Relaxed structures: Fm-3m Na2S(111) on P4mm PbTiO3(100)

5 cells of Na2S(111) on 6 of PbTiO3(100), with [1-21] along [001]; the film is strained by +4.2% and +2.1% in the plane and −1.8% along its normal. The learned potential PET-MAD placed the film on the substrate, for up to three pairs of terminations. DFT then relaxed up to 6 Å on each side of the interface, with the rest of the substrate held and the rest of the film rigid, and the same atoms of each slab alone.

The interface (50 Na, 90 O, 30 Pb, 25 S and 30 Ti atoms), relaxed in r2SCAN+rVV10:
225
Lattice="0 8.2659 0 -11.686 -4.1329 0 0 0 50.4" pbc="T T F"
O -9.741 -1.552 7.345
O -5.845 -1.552 7.345
O -9.741 2.581 7.345
O -5.845 2.581 7.345
O -1.95 2.581 7.345
O -1.95 6.714 7.345
Pb -11.676 -0.173 7.357
Pb -7.781 -0.173 7.357
Pb -3.886 -0.173 7.357
Pb -11.676 3.959 7.357
Pb -7.781 3.959 7.357
Pb -3.886 3.959 7.357
Ti -9.734 -1.919 9.193
Ti -5.839 -1.919 9.193
O -7.793 -1.554 9.225
O -9.745 0.439 9.206
O -5.849 0.439 9.206
O -1.954 0.439 9.206
Ti -9.734 2.214 9.193
Ti -5.839 2.214 9.193
Ti -1.944 2.214 9.193
O -7.793 2.579 9.225
O -3.898 2.579 9.225
O -0.002 2.578 9.225
O -9.745 4.572 9.206
O -5.849 4.572 9.206
O -1.954 4.572 9.206
Ti -1.944 6.347 9.193
O -3.898 6.712 9.225
O -0.002 6.712 9.225
O -9.742 -1.575 11.197
O -5.847 -1.575 11.197
Pb -11.678 -0.014 11.221
Pb -7.783 -0.015 11.221
Pb -3.887 -0.015 11.221
O -9.742 2.558 11.197
O -5.847 2.558 11.197
O -1.951 2.558 11.197
Pb -11.678 4.118 11.221
Pb -7.783 4.118 11.221
Pb -3.887 4.118 11.221
O -1.951 6.691 11.197
Ti -9.738 -1.902 13.131
Ti -5.843 -1.902 13.131
O -7.791 -1.59 13.131
O -9.738 0.443 13.131
O -5.843 0.443 13.131
O -1.948 0.443 13.131
Ti -9.738 2.231 13.131
Ti -5.843 2.231 13.131
Ti -1.948 2.231 13.131
O -7.791 2.542 13.131
O -3.895 2.542 13.131
O 0 2.542 13.131
O -9.738 4.576 13.131
O -5.843 4.576 13.131
O -1.948 4.576 13.131
Ti -1.948 6.364 13.131
O -3.895 6.676 13.131
O 0 6.676 13.131
O -9.738 -1.59 15.079
O -5.843 -1.59 15.079
Pb -7.791 0.016 15.079
Pb -3.895 0.016 15.079
Pb 0 0.016 15.079
O -9.738 2.542 15.079
O -5.843 2.542 15.079
O -1.948 2.542 15.079
Pb -7.791 4.149 15.079
Pb -3.895 4.149 15.079
Pb 0 4.149 15.079
O -1.948 6.676 15.079
Ti -9.738 -1.902 17.026
Ti -5.843 -1.902 17.026
O -7.791 -1.59 17.026
O -9.738 0.443 17.026
O -5.843 0.443 17.026
O -1.948 0.443 17.026
Ti -9.738 2.231 17.026
Ti -5.843 2.231 17.026
Ti -1.948 2.231 17.026
O -7.791 2.542 17.026
O -3.895 2.542 17.026
O 0 2.542 17.026
O -9.738 4.576 17.026
O -5.843 4.576 17.026
O -1.948 4.576 17.026
Ti -1.948 6.364 17.026
O -3.895 6.676 17.026
O 0 6.676 17.026
O -9.738 -1.59 18.974
O -5.843 -1.59 18.974
Pb -7.791 0.016 18.974
Pb -3.895 0.016 18.974
Pb 0 0.016 18.974
O -9.738 2.542 18.974
O -5.843 2.542 18.974
O -1.948 2.542 18.974
Pb -7.791 4.149 18.974
Pb -3.895 4.149 18.974
Pb 0 4.149 18.974
O -1.948 6.676 18.974
Ti -9.757 -1.893 20.934
Ti -5.859 -1.873 20.927
O -7.795 -1.587 20.931
O -5.84 0.426 20.884
O -1.949 0.436 20.904
O -9.744 0.453 20.918
Ti -9.739 2.225 20.927
Ti -5.844 2.19 20.868
Ti -1.933 2.204 20.874
O -11.682 2.545 20.927
O -0.01 2.547 20.898
O -7.783 2.551 20.906
O -3.896 2.557 20.892
O -9.732 4.592 20.94
O -5.83 4.611 20.937
O -1.966 4.606 20.925
Ti -1.931 6.381 20.935
O -3.894 6.683 20.954
Pb -3.901 4.222 22.74
O -5.819 2.511 22.799
O -1.962 2.541 22.809
Pb -7.859 4.173 22.82
O -9.775 -1.556 22.87
O -5.861 -1.57 22.914
Pb -3.868 -0.061 22.938
Pb -11.612 0.066 22.93
O -9.717 2.546 22.878
O -1.932 6.678 22.93
Pb -7.833 -0.033 22.957
Pb -11.659 4.106 22.968
Ti -5.804 2.268 24.613
Ti -1.972 2.299 24.624
O -7.708 2.562 24.737
O -3.895 2.597 24.706
O -0.067 2.573 24.746
O -7.854 -1.658 24.839
O -9.711 0.468 24.84
O -9.781 4.586 24.798
Ti -9.829 -1.904 24.889
Ti -5.866 -1.9 24.856
O -5.83 0.516 24.914
O -1.961 0.547 24.906
Ti -9.655 2.239 24.88
O -11.633 2.481 24.877
O -5.851 4.586 24.853
O -1.912 4.574 24.935
Ti -1.905 6.346 24.916
O -3.91 6.601 24.853
Na -7.776 4.451 26.105
Na -3.909 4.467 26.099
Na -3.927 0.145 26.354
Na -8.053 0.017 26.486
Na -11.447 4.149 26.514
Na -11.582 0.53 26.645
S -10.165 -1.744 27.327
S -9.278 2.47 27.357
S -1.912 6.656 27.404
S -6.043 -1.714 27.458
S -4 2.492 27.873
Na -6.087 1.021 28.567
Na -1.901 1.008 28.577
Na -8.402 5.053 28.656
Na -3.949 5.17 28.701
Na -10.861 -1.574 30.183
Na -8.897 2.213 30.165
Na -1.411 6.45 30.233
Na -6.254 -1.702 30.434
Na -3.95 2.441 30.566
S -6.332 1.01 31.276
S -1.556 1.014 31.258
S -8.587 5.14 31.291
S -10.98 0.972 31.365
S -3.932 5.196 31.365
Na -8.612 -0.367 32.202
Na -3.938 -0.367 32.202
Na -10.949 3.766 32.202
Na -6.275 3.766 32.202
Na -1.6 3.766 32.202
Na -10.949 1.017 34.087
Na -6.275 1.017 34.087
Na -1.6 1.017 34.087
Na -8.612 5.15 34.087
Na -3.938 5.15 34.087
S -8.612 -0.364 34.981
S -3.938 -0.364 34.981
S -10.949 3.769 34.981
S -6.275 3.769 34.981
S -1.601 3.769 34.981
Na -10.949 -1.745 35.876
Na -6.275 -1.745 35.876
Na -8.612 2.388 35.876
Na -3.938 2.388 35.876
Na -1.6 6.521 35.876
Na -8.612 -0.361 37.76
Na -3.938 -0.361 37.76
Na -10.949 3.772 37.76
Na -6.275 3.772 37.76
Na -1.6 3.772 37.76
S -10.949 -1.742 38.654
S -6.275 -1.742 38.654
S -8.612 2.391 38.654
S -3.938 2.391 38.654
S -1.601 6.524 38.654
Na -10.951 1.009 39.546
Na -6.277 1.009 39.546
Na -1.603 1.009 39.546
Na -8.614 5.142 39.546
Na -3.94 5.142 39.546
Na -10.942 -1.73 41.41
Na -6.268 -1.73 41.41
Na -8.605 2.403 41.41
Na -3.93 2.403 41.41
Na -1.593 6.536 41.41
S -10.941 1.026 42.341
S -6.267 1.026 42.341
S -1.593 1.026 42.341
S -8.604 5.159 42.341
S -3.93 5.159 42.341
Na -8.607 -0.353 43.118
Na -3.932 -0.353 43.118
Na -10.944 3.78 43.118
Na -6.27 3.78 43.118
Na -1.595 3.78 43.118

The strained slab of Fm-3m Na2S(111) alone (50 Na and 25 S atoms), relaxed in r2SCAN+rVV10:
75
Lattice="0 8.2659 0 -11.686 -4.1329 0 0 0 30.24" pbc="T T F"
Na -8.62 -0.37 6.991
Na -3.945 -0.37 6.991
Na -10.957 3.763 6.991
Na -6.283 3.763 6.991
Na -1.608 3.763 6.991
S -10.956 -1.751 7.769
S -6.281 -1.75 7.769
S -8.619 2.382 7.769
S -3.944 2.382 7.769
S -1.607 6.515 7.769
Na -10.957 1.006 8.7
Na -6.283 1.006 8.7
Na -1.608 1.006 8.7
Na -8.62 5.138 8.7
Na -3.945 5.138 8.7
Na -10.958 -1.737 10.561
Na -6.284 -1.737 10.561
Na -8.621 2.396 10.561
Na -3.947 2.396 10.561
Na -1.61 6.529 10.561
S -10.958 1.016 11.456
S -6.284 1.016 11.456
S -1.609 1.016 11.456
S -8.621 5.149 11.456
S -3.946 5.149 11.456
Na -8.622 -0.365 12.334
Na -3.947 -0.365 12.334
Na -10.959 3.768 12.334
Na -6.285 3.768 12.334
Na -1.61 3.768 12.334
Na -10.959 1.019 14.218
Na -6.285 1.019 14.218
Na -1.61 1.019 14.218
Na -8.622 5.152 14.218
Na -3.947 5.152 14.218
S -8.622 -0.362 15.112
S -3.948 -0.361 15.112
S -10.959 3.771 15.112
S -6.285 3.771 15.112
S -1.61 3.771 15.112
Na -10.959 -1.743 16.007
Na -6.285 -1.742 16.007
Na -8.622 2.39 16.007
Na -3.947 2.39 16.007
Na -1.61 6.523 16.007
Na -8.622 -0.358 17.891
Na -3.947 -0.358 17.891
Na -10.959 3.774 17.891
Na -6.285 3.775 17.891
Na -1.61 3.774 17.891
S -10.959 -1.739 18.785
S -6.285 -1.739 18.785
S -8.622 2.394 18.785
S -3.948 2.394 18.785
S -1.61 6.527 18.785
Na -10.961 1.011 19.677
Na -6.287 1.011 19.677
Na -1.612 1.011 19.677
Na -8.624 5.144 19.677
Na -3.95 5.144 19.677
Na -10.952 -1.727 21.541
Na -6.277 -1.727 21.541
Na -8.615 2.406 21.541
Na -3.94 2.406 21.541
Na -1.603 6.539 21.541
S -10.951 1.028 22.472
S -6.277 1.028 22.472
S -1.603 1.028 22.472
S -8.614 5.161 22.472
S -3.94 5.161 22.472
Na -8.617 -0.351 23.249
Na -3.942 -0.351 23.249
Na -10.954 3.782 23.249
Na -6.279 3.782 23.249
Na -1.605 3.782 23.249

The interface (50 Na, 90 O, 30 Pb, 25 S and 30 Ti atoms), relaxed in r2SCAN+rVV10:
225
Lattice="0 8.2659 0 -11.686 -4.1329 0 0 0 50.4" pbc="T T F"
O -11.683 -1.623 7.147
O -7.788 -1.623 7.147
O -11.683 2.51 7.147
O -7.788 2.51 7.147
O -3.892 2.51 7.147
O -3.892 6.643 7.147
Ti -9.741 -1.897 7.336
Ti -5.845 -1.897 7.336
O -9.738 0.468 7.257
O -5.842 0.468 7.257
O -1.947 0.468 7.257
Ti -9.741 2.236 7.336
Ti -5.845 2.236 7.336
Ti -1.95 2.236 7.336
O -9.738 4.601 7.257
O -5.842 4.601 7.257
O -1.947 4.601 7.257
Ti -1.95 6.369 7.336
Pb -7.791 0.076 9
Pb -3.896 0.076 9
Pb 0 0.076 9
Pb -7.791 4.209 9
Pb -3.896 4.209 9
Pb 0 4.209 9
O -9.738 -1.621 9.145
O -5.843 -1.621 9.145
O -9.738 2.512 9.145
O -5.843 2.512 9.145
O -1.948 2.512 9.145
O -1.948 6.645 9.145
Ti -9.745 -1.906 11.131
Ti -5.849 -1.906 11.131
O -7.79 -1.584 11.108
O -9.74 0.461 11.111
O -5.844 0.461 11.111
O -1.949 0.462 11.111
Ti -9.745 2.227 11.131
Ti -5.849 2.227 11.131
Ti -1.954 2.227 11.131
O -7.79 2.549 11.108
O -3.894 2.549 11.108
O 0.001 2.549 11.108
O -9.74 4.594 11.111
O -5.844 4.594 11.111
O -1.949 4.594 11.111
Ti -1.954 6.36 11.131
O -3.894 6.682 11.108
O 0.001 6.682 11.108
O -9.738 -1.59 13.044
O -5.843 -1.59 13.044
Pb -7.791 0.016 13.044
Pb -3.895 0.016 13.044
Pb 0 0.016 13.044
O -9.738 2.542 13.044
O -5.843 2.542 13.044
O -1.948 2.542 13.044
Pb -7.791 4.149 13.044
Pb -3.895 4.149 13.044
Pb 0 4.149 13.044
O -1.948 6.676 13.044
Ti -9.738 -1.902 14.992
Ti -5.843 -1.902 14.992
O -7.791 -1.59 14.992
O -9.738 0.443 14.992
O -5.843 0.443 14.992
O -1.948 0.443 14.992
Ti -9.738 2.231 14.992
Ti -5.843 2.231 14.992
Ti -1.948 2.231 14.992
O -7.791 2.542 14.992
O -3.895 2.542 14.992
O 0 2.542 14.992
O -9.738 4.576 14.992
O -5.843 4.576 14.992
O -1.948 4.576 14.992
Ti -1.948 6.364 14.992
O -3.895 6.676 14.992
O 0 6.676 14.992
O -9.738 -1.59 16.94
O -5.843 -1.59 16.94
Pb -7.791 0.016 16.94
Pb -3.895 0.016 16.94
Pb 0 0.016 16.94
O -9.738 2.542 16.94
O -5.843 2.542 16.94
O -1.948 2.542 16.94
Pb -7.791 4.149 16.94
Pb -3.895 4.149 16.94
Pb 0 4.149 16.94
O -1.948 6.676 16.94
Ti -9.738 -1.902 18.887
Ti -5.843 -1.902 18.887
O -7.791 -1.59 18.887
O -9.738 0.443 18.887
O -5.843 0.443 18.887
O -1.948 0.443 18.887
Ti -9.738 2.231 18.887
Ti -5.843 2.231 18.887
Ti -1.948 2.231 18.887
O -7.791 2.542 18.887
O -3.895 2.542 18.887
O 0 2.542 18.887
O -9.738 4.576 18.887
O -5.843 4.576 18.887
O -1.948 4.576 18.887
Ti -1.948 6.364 18.887
O -3.895 6.676 18.887
O 0 6.676 18.887
Pb -11.685 -4.115 20.771
O -9.724 -1.59 20.833
O -5.841 -1.571 20.824
Pb -11.658 -0.014 20.792
Pb -7.762 -0.008 20.812
Pb -3.892 0.014 20.78
O -5.861 2.544 20.833
O -1.949 2.538 20.825
O -9.738 2.564 20.821
Pb -7.811 4.124 20.814
Pb -3.925 4.119 20.795
O -1.948 6.718 20.8
O -1.944 4.515 22.72
O -3.872 6.726 22.718
O -0.018 6.732 22.701
Ti -5.807 -1.944 22.813
O -11.673 -1.601 22.825
O -7.748 -1.573 22.813
O -9.777 0.411 22.769
Ti -9.769 2.182 22.804
Ti -1.947 2.352 22.827
O -3.915 2.538 22.821
O -7.837 2.562 22.811
O -5.809 4.55 22.778
Ti -1.943 6.286 22.751
Ti -9.7 -1.849 22.85
O -5.869 0.469 22.856
O -1.952 0.512 22.855
Ti -5.873 2.271 22.85
O -9.716 4.609 22.863
Pb -3.693 0 24.5
Pb -0.147 0.016 24.467
O -1.932 6.691 24.582
O -5.713 -1.594 24.687
O -9.682 -1.538 24.726
Pb -7.486 -0.088 24.696
O -9.878 2.537 24.678
O -5.907 2.584 24.727
O -1.958 2.631 24.722
Pb -8.091 4.042 24.684
Pb -11.583 -0.112 24.755
Pb -4.012 4.017 24.754
Na -11.064 2.344 26.849
Na -4.623 6.464 26.844
Na -9.163 -1.798 26.944
Na -6.474 2.336 26.942
Na -1.973 2.319 26.965
S -6.744 -0.352 27.846
S -11.359 -0.35 27.818
S -1.987 -0.338 27.795
S -8.914 3.782 27.843
S -4.289 3.78 27.821
Na -1.987 5.246 28.622
Na -11.356 -3.164 28.723
Na -8.973 1.038 28.734
Na -4.298 0.964 28.724
Na -6.684 5.162 28.742
Na -11.358 -0.35 30.597
Na -6.675 -0.351 30.623
Na -1.988 -0.358 30.585
Na -8.989 3.783 30.621
Na -4.301 3.78 30.599
S -11.332 -3.102 31.495
S -9.009 1.03 31.502
S -4.331 1.029 31.495
S -6.653 5.162 31.504
S -1.987 5.167 31.479
Na -8.999 -1.722 32.386
Na -11.337 2.411 32.386
Na -6.662 2.411 32.386
Na -1.988 2.411 32.386
Na -4.325 6.544 32.386
Na -11.337 -3.106 34.271
Na -8.999 1.027 34.271
Na -4.325 1.027 34.271
Na -6.662 5.16 34.271
Na -1.988 5.16 34.271
S -9 -1.725 35.165
S -11.337 2.408 35.165
S -6.663 2.408 35.165
S -1.988 2.408 35.165
S -4.325 6.541 35.165
Na -11.337 -0.344 36.06
Na -6.662 -0.344 36.06
Na -1.988 -0.344 36.06
Na -8.999 3.789 36.06
Na -4.325 3.789 36.06
Na -8.999 -1.728 37.944
Na -11.337 2.405 37.944
Na -6.662 2.405 37.944
Na -1.988 2.405 37.944
Na -4.325 6.538 37.944
S -11.337 -0.348 38.838
S -6.663 -0.348 38.838
S -1.988 -0.348 38.838
S -9 3.785 38.838
S -4.325 3.785 38.838
Na -11.339 -3.098 39.73
Na -9.002 1.035 39.73
Na -4.327 1.035 39.73
Na -6.665 5.168 39.73
Na -1.99 5.168 39.73
Na -11.33 -0.36 41.594
Na -6.655 -0.36 41.594
Na -1.981 -0.36 41.594
Na -8.992 3.773 41.594
Na -4.318 3.773 41.594
S -11.329 -3.115 42.525
S -8.992 1.018 42.525
S -4.317 1.018 42.525
S -6.655 5.151 42.525
S -1.98 5.151 42.525
Na -8.994 -1.736 43.302
Na -11.331 2.397 43.302
Na -6.657 2.397 43.302
Na -1.983 2.397 43.302
Na -4.32 6.53 43.302
